Relaxed structures: amorphous SiO2/HfO2 with an oxide layer of 50% B and 50% Ga

Each slab has the added oxide between SiO2 below and HfO2 above. Learned potentials melted, quenched and relaxed it. DFT then relaxed only its middle, for up to 12 steps.

A slab (B4Ga4Hf24O108Si24), relaxed in r2SCAN:
164
Lattice="10.5 0 0 0 10.5 0 0 0 29" pbc="T T F"
O 4.816 9.271 5.461
O 5.303 1.534 5.587
O 2.946 6.941 5.684
O 7.318 10.379 5.672
O 1.127 8.597 5.775
O 5.71 4.229 5.888
Si 5.718 0.02 6.034
O 1.994 0.681 6.104
O 5.503 6.865 6.169
Si 4.252 7.87 6.177
O 0.053 6.23 6.251
O 3.381 3.003 6.435
O 7.854 5.862 6.387
Si 1.434 7.113 6.37
O 9.991 10.393 6.378
O 0.699 2.908 6.544
Si 5.011 2.874 6.469
Si 1.025 9.971 6.603
Si 8.499 0.38 6.684
O 8.59 2.023 6.662
Si 6.28 5.552 6.675
Si 2.096 2.129 6.86
Si 9.253 5.872 7.219
Si 9.8 2.844 7.391
O 3.852 8.416 7.643
O 5.594 0.103 7.658
O 9.397 4.352 7.758
O 5.571 2.79 8.014
O 1.685 7.072 7.989
O 1.512 9.627 8.133
O 8.112 10.235 8.127
O 6.005 5.307 8.276
O 2.183 1.842 8.465
O 9.069 6.907 8.482
Si 2.499 8.381 8.525
O 10.091 1.973 8.728
Si 6.66 10.375 8.839
Si 5.738 3.947 9.152
O 6.398 8.803 9.174
Si 0.972 1.596 9.593
O 4.325 4.175 9.941
Si 9.074 7.168 10.076
O 2.675 8.28 10.108
O 6.38 0.706 10.193
O 6.968 3.795 10.18
O 9.374 8.739 10.289
O 0.458 0.272 10.407
O 7.542 6.82 10.505
Si 6.412 7.95 10.515
O 4.995 7.247 10.682
O 1.657 2.365 10.874
O 9.994 6.297 11.091
Si 9.8 9.991 11.218
Si 3.538 7.575 11.29
Si 4.081 4.757 11.433
Si 6.917 0.107 11.638
O 8.501 0.432 11.556
O 3.077 6.014 11.598
O 6.719 8.99 11.713
Si 6.977 4.159 11.778
O 5.555 4.945 12.085
Si 2.327 2.242 12.347
O 3.522 3.466 12.321
O 8.191 4.952 12.391
O 6.829 2.738 12.528
O 3.557 8.547 12.542
Si 9.466 5.925 12.622
O 10.254 9.468 12.682
O 5.891 0.483 12.848
O 3.389 1.058 12.782
O 8.924 7.301 13.328
Ga 4.312 9.94 13.381
Hf 5.129 2.501 13.475
O 1.343 2.566 13.532
O 0.008 5.13 13.488
Si 9.355 8.774 13.876
O 1.611 7.12 14.419
O 8.127 9.691 14.4
Ga 1.115 4.109 14.45
O 5.376 3.985 14.698
O 2.725 5.044 14.687
B 2.688 6.407 14.829
B 1.229 8.323 14.922
O 5.148 9.15 14.859
O 5.13 1.292 15.042
O 10.41 8.597 15.096
O 2.167 9.234 15.316
O 3.772 6.888 15.509
Hf 6.612 10.324 15.555
O 0.716 3.646 16.159
Hf 4.485 4.923 16.15
B 2.257 9.651 16.62
O 3.567 3.14 16.706
Ga 4.642 1.679 16.818
B 10.145 3.498 16.907
O 5.744 6.439 16.93
Hf 4.715 8.196 16.875
O 2.099 0.416 16.989
O 6.808 8.906 16.96
O 6.622 1.524 17.147
O 4.86 10.331 17.22
O 9.586 2.296 17.333
O 9.365 4.564 17.394
O 6.013 4.153 17.612
O 2.806 5.34 17.57
O 2.734 8.724 17.58
O 9.435 10.005 17.675
Hf 7.744 3.149 17.992
Ga 8.275 8.694 18.096
Hf 2.725 3.454 18.599
O 8.098 6.964 18.635
O 4.117 1.837 18.81
O 0.648 7.15 18.813
Hf 9.983 0.87 18.936
O 1.361 1.953 18.941
Hf 6.013 5.779 18.882
O 4.474 7.256 18.855
Hf 2.689 0.217 18.955
Hf 6.102 0.443 19.018
Hf 9.752 5.827 19.023
Hf 2.539 6.541 19.095
O 7.941 1.749 19.332
O 4.248 4.641 19.54
O 7.809 4.579 19.495
O 1.075 4.656 19.47
O 7.53 9.651 19.512
O 4.45 9.862 19.608
O 0.897 9.975 19.552
O 2.627 0.581 21.132
O 6.123 0.577 21.133
O 9.628 0.576 21.138
O 2.63 5.831 21.139
O 6.125 5.827 21.142
O 9.624 5.827 21.142
O 2.622 3.304 21.334
O 6.123 3.303 21.333
O 9.628 3.3 21.333
O 6.126 8.55 21.332
O 2.623 8.555 21.337
O 9.625 8.551 21.329
Hf 0.875 4.415 21.626
Hf 4.374 4.417 21.627
Hf 7.877 4.417 21.624
Hf 0.874 9.667 21.619
Hf 4.376 9.665 21.62
Hf 7.874 9.666 21.619
Hf 2.624 1.828 22.719
Hf 6.123 1.83 22.717
Hf 9.625 1.83 22.72
Hf 2.624 7.081 22.724
Hf 6.126 7.079 22.724
Hf 9.625 7.083 22.721
O 0.882 0.535 23.092
O 4.376 0.535 23.091
O 7.868 0.538 23.089
O 4.371 2.975 23.148
O 7.876 2.977 23.144
O 0.881 5.787 23.096
O 4.375 5.784 23.101
O 7.877 5.787 23.097
O 0.871 8.228 23.146
O 4.376 8.225 23.145
O 7.876 8.228 23.145
O 0.873 2.975 23.152

A slab (B4Ga4Hf24O108Si24), relaxed in r2SCAN:
164
Lattice="10.5 0 0 0 10.5 0 0 0 29" pbc="T T F"
O 3.835 1.949 5.489
O 5.42 7.312 5.488
O 7.179 9.641 5.65
O 4.566 9.791 5.572
O 4.214 4.76 5.736
O 2.009 0.063 5.923
O 2.869 7.014 6.027
O 0.617 8.298 5.98
O 9.753 10.49 5.981
Si 3.579 0.453 6.133
O 0.619 5.64 6.115
Si 5.799 8.831 6.054
Si 4.319 6.324 6.232
O 7.817 1.751 6.339
Si 3.627 3.347 6.335
Si 8.202 0.136 6.462
O 2.006 3.444 6.513
Si 0.658 9.84 6.478
O 9.778 3.491 6.623
Si 1.352 7.005 6.576
Si 0.667 4.243 6.946
Si 8.435 2.931 7.323
O 5.976 8.555 7.647
O 3.978 0.544 7.71
O 4.425 3.103 7.731
O 7.401 4.099 7.846
O 4.625 6.351 7.834
O 0.725 9.852 8.086
O 8.092 10.269 8.056
O 1.272 7.04 8.209
O 0.771 4.534 8.544
Si 4.677 1.736 8.569
O 9.291 6.046 8.65
O 8.822 2.155 8.69
Si 5.634 7.336 8.66
O 6.238 1.427 8.893
Si 7.929 5.212 8.968
Si 7.788 0.97 9.104
Si 0.358 5.989 9.083
O 6.863 6.361 9.11
Si 1.363 9.858 9.549
O 2.805 9.174 9.703
O 4.94 7.818 10.038
O 4.095 1.929 10.055
O 1.355 0.802 10.379
O 8.114 4.452 10.376
O 7.749 0.36 10.579
O 0.597 6.116 10.65
O 0.29 9.237 10.666
Si 3.693 8.442 10.873
O 5.782 3.688 11.277
Si 4.539 2.637 11.456
Si 0.503 0.083 11.592
O 2.714 7.339 11.576
Si 7.274 4.139 11.723
B 8.24 0.438 11.806
O 3.174 3.383 11.922
O 9.564 0.819 11.954
Si 1.301 6.681 11.983
O 0.825 3.041 12.092
O 4.214 9.38 12.054
O 5.081 1.611 12.548
B 2.091 2.863 12.571
O 8.119 3.051 12.578
O 7.162 5.485 12.624
O 0.216 7.691 12.676
O 7.48 0.093 12.872
Ga 9.805 2.614 12.959
O 1.184 10.46 13.035
O 1.427 5.532 13.108
Ga 5.049 10.48 13.179
O 2.326 2.149 13.751
B 7.566 5.945 13.839
Si 9.874 7.516 14.028
O 8.958 6.124 14.076
O 8.8 8.718 14.146
B 2.047 5.067 14.239
Si 1.238 1.043 14.305
O 6.075 9.129 14.252
Si 7.609 9.771 14.287
O 3.375 5.124 14.379
O 10.284 1.752 14.475
O 6.673 6.221 14.8
O 4.701 0.533 15.063
O 1.237 4.512 15.259
O 0.375 7.324 15.283
O 5.222 3.363 15.427
Hf 4.961 5.392 15.526
O 7.753 0.209 15.554
O 1.744 0.3 15.611
O 4.053 7.398 15.719
Ga 4.897 9.066 15.766
Ga 10.417 5.661 15.924
Si 4.834 1.916 15.981
O 3.517 2.081 16.995
O 9.026 5.89 17.088
O 5.919 1.539 17.196
O 3.593 5.316 17.169
Hf 2.584 7.365 17.21
O 3.61 9.35 17.17
O 6.091 5.742 17.341
O 6.119 8.875 17.265
Hf 7.445 0.075 17.51
O 1.006 2.142 17.526
O 1.102 5.672 17.491
O 1.176 8.89 17.535
Hf 2.087 0.292 17.579
Hf 2.186 3.817 17.642
O 8.661 8.894 17.591
Hf 7.549 7.16 17.81
O 8.887 0.788 18.558
O 3.695 7.321 18.837
O 9.058 3.812 18.898
Hf 4.912 5.409 18.925
Hf 4.889 2.061 18.974
Hf 10.131 2.209 19.017
O 3.621 3.67 19.048
Hf 10.09 5.522 18.982
Hf 10.238 8.859 18.959
Hf 4.795 9.11 18.965
O 3.647 0.385 19.11
O 8.856 7.122 19.335
O 0.854 0.198 19.355
O 6.243 0.16 19.355
O 6.079 3.741 19.424
O 1.068 3.897 19.405
O 6.191 7.282 19.413
O 0.894 7.267 19.477
O 5.039 2.022 21.072
O 10.294 2.006 21.074
O 5.042 5.512 21.073
O 10.297 5.51 21.075
O 5.041 9.01 21.065
O 10.29 9.015 21.068
O 2.318 2.016 21.272
O 7.567 2.016 21.267
O 2.321 5.513 21.268
O 7.573 5.51 21.262
O 2.318 9.015 21.26
O 7.564 9.011 21.271
Hf 1.202 0.264 21.554
Hf 6.455 0.264 21.554
Hf 1.205 3.764 21.56
Hf 6.452 3.765 21.557
Hf 1.205 7.265 21.552
Hf 6.454 7.259 21.553
Hf 3.788 9.014 22.648
Hf 3.789 2.016 22.658
Hf 9.039 2.011 22.656
Hf 3.79 5.515 22.658
Hf 9.038 5.51 22.655
Hf 9.041 9.011 22.653
O 5.081 0.266 23.021
O 10.332 0.259 23.028
O 5.083 3.767 23.032
O 10.332 3.76 23.029
O 5.082 7.265 23.025
O 10.332 7.266 23.022
O 2.641 0.263 23.079
O 7.892 0.265 23.081
O 2.641 3.768 23.089
O 7.891 3.764 23.084
O 2.642 7.268 23.079
O 7.892 7.257 23.081

A slab (B4Ga4Hf24O108Si24), relaxed in r2SCAN:
164
Lattice="10.5 0 0 0 10.5 0 0 0 28" pbc="T T F"
O 3.696 0.195 5.032
O 1.957 2.213 5.07
O 0.95 10.071 5.119
O 6.264 9.827 5.232
O 7.103 7.134 5.406
O 8.821 9.131 5.415
Si 2.177 0.62 5.492
O 6.562 4.452 5.5
O 9.173 5.46 5.496
O 1.336 4.87 5.586
O 0.394 7.495 5.747
O 3.919 3.954 5.845
Si 5.102 0.3 5.889
Si 2.313 3.588 5.936
Si 7.601 5.665 5.943
Si 7.304 8.705 5.86
Si 10.387 9.056 5.903
O 5.554 1.892 6.008
Si 0.138 5.901 6.097
Si 5.445 3.518 6.303
O 2.238 0.575 7.101
O 10.259 9.547 7.446
O 4.855 10.169 7.373
O 2.057 3.175 7.484
O 6.982 8.707 7.474
O 7.612 5.646 7.565
O 0.058 5.784 7.711
O 5.776 3.847 7.893
Si 1.889 1.726 8.168
Si 5.565 8.991 8.238
O 4.657 7.613 8.278
O 2.142 7.048 8.481
O 0.335 1.472 8.565
Si 6.919 4.729 8.697
Si 10.296 10.442 8.774
Si 0.93 6.122 8.998
O 8.1 3.809 9.342
O 2.838 1.689 9.442
Si 3.464 7.34 9.369
O 8.927 0.116 9.632
O 5.861 9.504 9.731
O 1.483 4.811 9.771
O 6.153 5.582 9.808
O 0.83 9.677 9.776
O 0.089 6.948 10.132
O 3.209 8.704 10.233
O 3.644 6.035 10.354
Si 8.644 3.698 10.848
O 8.147 6.763 10.915
Si 1.929 9.479 10.936
O 4.743 1.133 10.984
Si 2.569 4.935 10.986
Si 3.224 1.732 11.05
Si 5.71 10.359 11.097
Si 8.688 0.61 11.167
Si 6.822 5.914 11.218
O 9.013 2.231 11.32
O 3.026 3.399 11.312
O 9.787 4.739 11.302
Si 9.672 6.376 11.308
O 7.135 0.482 11.482
O 2.285 0.446 11.555
O 7.345 4.364 11.71
O 5.868 6.655 12.221
O 1.479 8.494 12.157
O 9.562 10.303 12.241
O 1.915 5.769 12.268
O 5.356 9.318 12.296
O 9.845 6.981 12.817
O 5.399 3.359 13.003
Si 5.17 7.896 13.019
Si 2.077 7.238 13.051
O 3.657 7.495 13.089
O 3.595 1.791 13.232
B 4.577 2.615 13.731
O 7.96 5.824 13.723
Hf 7.137 3.856 13.79
B 8.855 6.869 13.755
Ga 10.019 0.001 13.95
O 0.744 1.352 14.163
O 7.53 2.014 14.233
O 5.778 7.888 14.526
O 1.598 7.318 14.577
O 8.552 7.743 14.752
Hf 2.758 1.335 15.04
O 4.59 2.522 15.138
O 9.178 3.9 15.137
O 8.565 0.214 15.222
Ga 0.082 2.711 15.219
O 6.06 4.766 15.174
Ga 6.946 6.448 15.302
B 7.685 1.288 15.374
O 1.828 3.27 15.395
O 0.145 9.501 15.352
O 3.269 9.852 15.532
Hf 1.692 8.484 16.25
B 9.244 4.73 16.266
Hf 8.895 8.958 16.404
Ga 5.17 3.757 16.514
Hf 5.023 8.665 16.481
O 7.123 1.643 16.553
O 8.262 5.61 16.565
O 0.152 1.963 16.939
O 6.227 7.039 16.885
O 3.38 7.418 16.889
O 6.882 9.541 16.884
O 3.151 1.747 17.002
O 10.461 7.63 17.039
O 10.351 4.655 17.075
O 3.61 4.454 17.244
Hf 1.813 3.321 17.456
O 6.244 4.161 17.935
O 1.599 10.003 17.898
O 9.053 9.883 18.142
O 4.625 9.564 18.162
Hf 7.014 0.665 18.344
Hf 10.462 0.735 18.507
Hf 6.877 5.896 18.457
Hf 3.326 6.083 18.483
Hf 0.046 6.198 18.494
Hf 3.386 0.502 18.554
O 1.649 4.829 18.743
O 5.246 1.535 18.94
O 8.633 1.733 19.011
O 8.67 6.798 19.006
O 1.709 7.26 19.014
O 1.687 1.922 19.056
O 5.141 6.766 19.072
O 3.423 0.588 20.648
O 6.928 0.588 20.648
O 10.426 0.588 20.649
O 3.43 5.839 20.648
O 6.932 5.838 20.645
O 10.428 5.837 20.647
O 3.431 3.115 20.848
O 6.933 3.117 20.845
O 10.431 3.116 20.846
O 3.43 8.367 20.843
O 6.929 8.366 20.84
O 10.431 8.366 20.843
Hf 1.68 2.004 21.134
Hf 5.183 2.006 21.133
Hf 8.681 2.003 21.134
Hf 1.681 7.255 21.13
Hf 5.179 7.254 21.128
Hf 8.68 7.254 21.127
Hf 3.432 4.59 22.235
Hf 6.933 4.593 22.233
Hf 10.431 4.59 22.235
Hf 3.429 9.841 22.233
Hf 6.929 9.838 22.232
Hf 10.428 9.84 22.233
O 1.677 0.635 22.607
O 5.177 0.636 22.605
O 8.678 0.637 22.609
O 1.681 5.885 22.603
O 5.183 5.886 22.602
O 8.68 5.889 22.606
O 1.68 3.444 22.662
O 5.184 3.446 22.659
O 8.681 3.447 22.659
O 1.679 8.695 22.655
O 5.18 8.694 22.656
O 8.677 8.695 22.652

A slab (B4Ga4Hf24O108Si24), relaxed in r2SCAN:
164
Lattice="10.5 0 0 0 10.5 0 0 0 29" pbc="T T F"
O 8.274 3.358 5.425
O 6.327 1.685 5.506
O 5.627 4.313 5.74
O 10.084 5.055 5.834
O 4.597 10.316 5.866
O 1.891 0.118 5.965
Si 6.782 3.162 5.997
O 0.167 2.249 6.139
Si 9.652 3.538 6.281
O 1.067 7.062 6.287
O 9.02 7.674 6.306
O 9.786 10.264 6.266
Si 5.993 0.391 6.434
O 7.184 9.766 6.368
O 3.271 8.268 6.506
O 3.303 5.57 6.581
Si 10.114 6.482 6.644
Si 3.222 9.884 6.586
Si 0.534 0.724 6.668
Si 8.67 9.215 6.797
Si 4.653 4.762 7.006
Si 2.508 6.942 6.998
O 6.888 3.154 7.625
O 4.352 3.371 7.842
O 9.363 3.619 7.864
O 5.704 0.952 7.958
O 5.41 5.811 7.972
O 3.261 10.345 8.138
O 9.987 6.098 8.236
O 0.81 0.624 8.298
Si 5.638 2.513 8.431
O 8.748 9.251 8.418
O 2.224 7.022 8.591
Si 9.175 4.836 8.903
O 6.569 7.898 8.916
Si 2.168 0.381 9.188
O 7.698 5.417 9.167
Si 6.348 6.304 9.172
Si 7.655 8.9 9.568
O 2.865 1.623 10.024
O 5.978 2.701 10.021
Si 1.75 6.777 10.103
O 9.748 4.172 10.188
O 2.153 9.694 10.338
O 6.893 10.098 10.346
O 1.532 5.194 10.428
O 5.595 6.064 10.57
O 8.482 8.107 10.692
O 0.444 7.52 10.763
O 3.07 7.151 10.928
Si 0.498 4.217 11.154
O 1.149 2.788 11.378
Si 2.565 2.059 11.591
Si 6.503 2.798 11.586
Si 9.811 8.37 11.557
O 4.54 10.004 11.605
Si 2.947 9.764 11.786
Si 6.142 10.252 11.793
O 8.067 3.187 11.865
O 10.166 9.869 11.904
Si 5.665 5.694 12.143
O 6.298 1.311 12.235
O 5.796 4.091 12.276
O 2.174 0.632 12.376
O 3.598 2.778 12.543
O 10.088 4.364 12.546
Si 2.979 7.011 12.545
B 9.206 3.102 12.596
O 6.972 6.447 12.727
O 6.796 9.127 12.815
O 4.377 6.303 12.941
O 2.773 8.605 12.904
O 1.644 6.233 12.971
O 9.227 7.633 13.012
Ga 0.243 0.572 13.183
O 9.656 2.019 13.205
Si 7.524 7.794 13.431
Hf 10.402 6.026 13.967
Ga 3.373 2.908 14.422
O 1.549 2.848 14.508
O 0.874 10.258 14.623
O 8.638 10.034 14.887
O 9.575 4.69 15.043
O 7.459 7.499 15.01
O 4.268 4.346 15.224
O 1.477 5.581 15.443
O 0.203 7.476 15.497
O 3.804 1.542 15.597
Ga 0.636 3.87 15.613
B 8.266 0.497 15.75
O 7.098 1.098 16.006
Hf 10.341 9.448 15.987
B 1.208 6.714 16.137
B 4.231 4.6 16.534
O 9.383 0.788 16.648
Hf 7.195 7.34 16.984
O 5.138 5.313 17.308
O 1.799 7.104 17.257
Hf 3.624 1.835 17.449
O 0.496 3.669 17.4
O 3.246 3.906 17.373
O 8.668 8.642 17.429
O 1.109 9.736 17.537
O 5.612 8.341 17.56
Ga 6.981 1.752 17.703
O 5.407 2.592 18.014
Hf 10.206 1.902 18.091
O 8.421 2.862 18.071
O 7.983 5.921 18.089
O 1.76 1.724 18.448
O 3.816 0.201 18.639
O 6.99 0.235 18.831
Hf 1.73 4.036 19.112
Hf 4.961 4.338 19.139
Hf 5.311 9.415 19.138
Hf 8.721 4.531 19.239
Hf 1.675 7.056 19.203
O 0.316 5.604 19.27
Hf 8.704 9.477 19.276
Hf 1.76 10.26 19.267
O 3.071 5.615 19.386
O 10.146 0.444 19.453
O 3.183 8.519 19.716
O 3.487 3.089 19.807
O 10.38 3.166 19.796
O 6.858 3.909 19.788
O 0.093 8.416 19.757
O 7.026 8.384 19.819
O 1.665 4.446 21.404
O 5.167 4.45 21.405
O 8.658 4.45 21.406
O 1.665 9.695 21.399
O 5.166 9.698 21.401
O 8.657 9.699 21.401
O 1.669 1.919 21.595
O 5.17 1.922 21.601
O 8.668 1.923 21.598
O 1.668 7.169 21.597
O 5.168 7.171 21.601
O 8.667 7.172 21.599
Hf 3.419 3.035 21.886
Hf 6.918 3.04 21.889
Hf 10.419 3.035 21.887
Hf 3.42 8.284 21.884
Hf 6.917 8.289 21.887
Hf 10.418 8.283 21.883
Hf 1.668 0.447 22.982
Hf 5.169 0.449 22.986
Hf 8.667 0.45 22.985
Hf 1.668 5.698 22.987
Hf 5.169 5.699 22.99
Hf 8.666 5.7 22.99
O 3.418 1.594 23.412
O 6.919 1.597 23.413
O 10.42 1.595 23.411
O 3.418 4.404 23.36
O 6.916 4.406 23.368
O 10.417 4.404 23.358
O 3.417 6.846 23.414
O 6.919 6.848 23.415
O 10.419 6.846 23.412
O 3.417 9.653 23.355
O 6.916 9.655 23.362
O 10.416 9.654 23.352

A slab (B4Ga4Hf24O108Si24), relaxed in r2SCAN:
164
Lattice="10.5 0 0 0 10.5 0 0 0 29" pbc="T T F"
O 10.432 10.447 5.193
O 2.629 0.649 5.293
O 0.204 5.222 5.291
O 7.85 9.579 5.316
O 2.8 4.302 5.41
O 0.784 2.546 5.471
O 5.471 4.987 5.522
O 8.093 5.905 5.482
O 9.876 7.841 5.644
O 6.049 7.687 5.675
O 5.212 10.276 5.69
Si 1.084 0.961 5.774
Si 1.238 4.073 5.872
Si 9.383 9.387 5.886
O 4.524 2.376 6.006
Si 6.55 6.152 5.989
Si 9.622 6.257 5.991
Si 4.257 4.004 6.105
Si 6.425 9.243 6.074
Si 4.026 0.804 6.162
O 1.032 0.646 7.362
O 1.184 4.244 7.484
O 9.28 9.691 7.491
O 6.723 6.075 7.583
O 9.85 6.064 7.61
O 3.598 0.367 7.695
O 4.113 4.438 7.663
O 6.734 9.429 7.676
Si 8.024 10.09 8.439
Si 2.177 0.593 8.484
O 7.815 1.216 8.53
Si 0.467 5.274 8.504
O 5.628 2.714 8.809
O 2.248 2.048 9.147
Si 4.731 4.035 9.092
O 1.656 6.191 9.124
Si 6.352 6.466 9.075
O 5.283 7.673 9.301
Si 6.892 2.064 9.565
O 5.664 5.165 9.729
O 1.879 10.054 9.699
O 10.349 4.442 9.753
O 7.678 6.761 9.948
O 8.136 9.544 9.948
O 7.768 3.214 10.32
O 3.628 3.849 10.259
O 6.188 1.033 10.594
Si 2.743 2.545 10.589
Si 1.855 6.673 10.668
O 0.874 7.927 10.817
Si 4.758 7.925 10.828
O 3.368 7.116 11.012
Si 1.214 9.478 11.09
O 4.6 9.504 11.101
O 3.638 1.442 11.334
Si 0.429 4.195 11.259
O 1.425 2.933 11.427
O 10.243 10.114 11.353
Si 4.941 0.518 11.498
Si 8.735 9.557 11.455
Si 7.448 6.88 11.563
O 1.291 5.509 11.658
Si 8.037 3.826 11.814
O 5.915 7.362 11.827
O 7.607 5.361 12.119
O 8.476 8.053 12.07
O 9.639 3.847 12.181
O 8.05 0.145 12.442
O 2.098 9.598 12.42
O 7.259 2.763 12.752
O 5.536 0.706 13.008
Si 7.083 1.2 13.178
O 1.94 1.432 13.934
Ga 1.634 10.129 14.081
B 1.148 2.4 14.359
O 1.557 3.727 14.565
O 7.476 1.233 14.746
O 10.29 2.235 14.68
O 10.417 9.649 14.677
O 9.883 6.181 14.811
O 7.12 7.417 15.101
O 4.974 3.457 15.33
Hf 9.999 4.33 15.327
O 4.803 6.875 15.44
O 8.102 3.873 15.506
Hf 9.433 0.594 15.632
Ga 3.166 3.634 15.588
Hf 9.04 7.709 15.735
O 2.63 9.833 15.669
B 6.006 7.533 15.822
Hf 6.637 2.713 16.011
O 8.238 9.58 16.11
B 4.407 5.96 16.344
O 3.091 5.391 16.401
Ga 3.639 0.721 16.459
O 2.71 2.225 16.565
O 5.445 0.805 16.989
O 5.891 8.29 17.024
O 0.248 0.362 17.191
O 8.104 1.357 17.248
O 0.022 4.334 17.182
O 0.319 7.848 17.195
O 5.258 5.664 17.369
O 8.36 7.282 17.506
Hf 1.739 9.261 17.509
Hf 7.13 9.914 17.756
O 6.768 3.249 18.023
O 3.078 7.761 17.964
Ga 2.347 6.039 18.111
O 3.241 10.478 18.229
B 7.588 2.124 18.493
Hf 4.996 7.417 18.838
Hf 9.689 7.521 18.921
O 8.723 9.544 18.997
Hf 10.106 0.739 19.069
O 4.162 2.68 19.138
Hf 9.991 4.17 19.095
Hf 5.206 4.355 19.061
Hf 4.746 0.883 19.179
O 6.808 1.132 19.18
O 8.787 2.468 19.195
O 0.924 5.926 19.248
O 3.698 5.684 19.297
O 5.834 9.33 19.354
O 0.867 9.469 19.409
O 0.805 2.324 19.499
O 8.939 5.741 19.525
O 6.286 6.056 19.662
O 4.853 7.783 20.924
O 5.069 4.237 21.114
O 10.225 7.637 21.117
O 10.233 0.529 21.154
O 5.074 0.7 21.247
O 2.339 4.203 21.249
O 10.376 4.15 21.155
O 2.262 7.665 21.19
O 2.279 0.547 21.335
Hf 1.439 2.411 21.477
O 7.534 3.904 21.539
Hf 1.232 5.866 21.496
Hf 6.266 9.36 21.483
Hf 1.15 9.362 21.56
Hf 6.475 5.73 21.666
O 7.51 7.756 21.71
O 7.585 0.272 22.135
Hf 6.386 2.209 22.625
Hf 3.749 7.638 22.604
Hf 9.113 4.09 22.723
Hf 3.868 4.339 22.758
Hf 9.171 7.431 22.761
Hf 3.801 0.452 22.857
Hf 9.346 0.752 22.856
O 3.025 2.416 22.927
O 0.109 2.415 23.003
O 5.097 6.168 23.041
O 10.419 5.842 23.065
O 2.606 5.956 23.094
O 5.044 9.175 23.053
O 7.979 5.782 23.184
O 2.494 9.299 23.166
O 10.017 9.326 23.209
O 5.557 3.695 23.545
O 8.196 2.362 23.565
O 5.326 1.142 23.865

A slab (B4Ga4Hf24O108Si24), relaxed in r2SCAN:
164
Lattice="10.5 0 0 0 10.5 0 0 0 29" pbc="T T F"
O 8.019 7.15 5.436
O 6.321 9.27 5.542
O 5.318 6.712 5.688
O 4.869 4.063 5.829
O 8.17 0.663 5.892
Si 6.573 7.713 6.014
O 5.598 1.404 6.063
O 0.346 6.641 6.083
O 3.066 2.214 6.242
Si 6.651 0.181 6.328
O 2.818 5.676 6.335
Si 4.449 5.534 6.429
O 0.367 1.914 6.48
Si 9.285 6.987 6.475
Si 4.62 2.615 6.561
O 8.524 3.012 6.661
Si 9.27 1.555 6.757
O 1.88 10.378 6.807
Si 1.857 1.486 7.039
Si 1.638 6.504 7.085
O 9.398 8.479 7.127
O 8.886 5.684 7.357
O 2.342 7.92 7.405
O 6.735 7.722 7.634
Si 8.494 4.187 7.773
O 6.513 10.289 7.927
O 4.791 5.529 8.024
Si 1.972 9.331 8.04
O 9.37 0.597 8.08
O 4.869 2.918 8.163
Si 9.541 9.507 8.383
O 7.057 4.287 8.474
O 2.27 1.735 8.626
O 1.124 5.967 8.552
Si 6.81 8.898 8.744
O 9.59 3.572 8.801
Si 5.484 4.293 8.818
O 0.569 9.319 8.876
O 3.149 9.835 9.032
O 8.322 9.031 9.37
Si 3.109 0.826 9.713
O 5.649 8.601 9.822
Si 1.387 5.546 10.114
O 4.601 1.085 10.396
Si 9.921 3.491 10.363
O 0.966 4.001 10.443
O 5.213 4.521 10.393
O 2.935 5.806 10.436
O 2.116 0.78 10.958
O 7.219 0.913 11.024
O 9.662 2.021 10.993
O 8.924 4.485 11.171
O 0.458 6.351 11.205
Si 4.836 8.48 11.24
Si 4.258 5.486 11.315
O 3.256 8.851 11.406
Si 5.688 0.709 11.566
O 4.98 6.911 11.663
Si 8.472 1.452 11.918
O 0.718 9.386 11.924
Si 2.19 9.996 11.934
O 5.546 9.675 12.099
Ga 9.5 5.424 12.524
Ga 0.604 7.725 12.455
O 3.885 4.682 12.646
O 5.589 1.637 12.932
O 7.779 2.611 12.883
O 9.022 0.356 12.969
O 9.48 7.137 13.188
O 2.553 2.478 13.303
O 2.655 0.074 13.359
B 6.65 2.204 13.575
O 1.865 7.342 13.663
Si 3.129 3.899 13.859
B 2.558 1.283 13.977
B 9.265 0.471 14.32
O 9.288 4.838 14.327
O 1.879 4.82 14.374
O 9.508 1.685 14.907
O 6.75 2.37 14.937
Si 1.916 6.372 14.923
O 4.208 3.619 15.009
Ga 9.404 6.681 14.992
O 9.17 9.854 15.1
O 2.456 1.281 15.331
Hf 8.592 3.349 15.544
O 3.187 6.59 15.839
O 0.55 6.691 15.875
O 8.027 7.207 15.917
O 3.938 9.587 15.91
O 7.075 9.918 16.2
B 8.409 10.006 16.273
Hf 5.413 3.071 16.444
O 7.106 4.39 16.417
Si 3.161 0.375 16.48
Ga 5.529 9.067 16.655
O 4.339 1.354 17.139
O 5.506 7.229 17.098
O 9.236 2.905 17.43
O 9.111 10.367 17.439
O 4.79 4.649 17.54
Hf 7.292 6.343 17.486
O 1.884 10.49 17.496
O 1.755 2.571 17.727
O 9.285 5.562 17.7
Hf 3.718 6.403 17.708
O 1.957 5.229 17.87
Hf 0.189 1.517 18.006
Hf 0.509 6.611 18.109
O 6.202 2.537 18.384
O 2.41 7.751 18.449
O 5.268 9.547 18.357
O 7.796 7.845 18.714
Hf 5.251 0.76 19.092
O 0.024 8.295 19.069
Hf 9.127 4.182 19.198
Hf 2.058 3.758 19.286
Hf 8.712 9.426 19.272
Hf 1.856 9.473 19.289
Hf 5.298 4.04 19.41
O 7.207 5.063 19.478
O 0.113 2.844 19.589
O 3.791 2.767 19.625
O 0.171 0.23 19.656
O 3.763 5.46 19.738
O 3.444 0.14 19.841
O 7.223 0.287 19.797
O 0.17 5.432 19.774
O 1.901 4.219 21.426
O 5.396 4.221 21.428
O 8.905 4.223 21.428
O 1.896 9.47 21.421
O 5.406 9.471 21.422
O 8.9 9.473 21.421
O 1.904 1.498 21.609
O 5.399 1.499 21.614
O 8.902 1.498 21.614
O 1.902 6.744 21.619
O 5.401 6.747 21.616
O 8.899 6.747 21.617
Hf 0.152 0.379 21.901
Hf 3.651 0.381 21.9
Hf 7.15 0.381 21.902
Hf 0.15 5.628 21.911
Hf 3.651 5.628 21.911
Hf 7.149 5.631 21.908
Hf 1.903 2.963 23.007
Hf 5.4 2.964 23.009
Hf 8.904 2.964 23.007
Hf 1.901 8.214 23.005
Hf 5.402 8.215 23.005
Hf 8.9 8.218 23.006
O 0.154 1.814 23.427
O 3.65 1.811 23.434
O 7.15 1.817 23.43
O 0.155 4.256 23.385
O 3.646 4.254 23.385
O 7.151 4.257 23.379
O 0.149 7.067 23.434
O 3.653 7.064 23.437
O 7.149 7.067 23.434
O 0.15 9.508 23.376
O 3.648 9.505 23.368
O 7.153 9.51 23.377
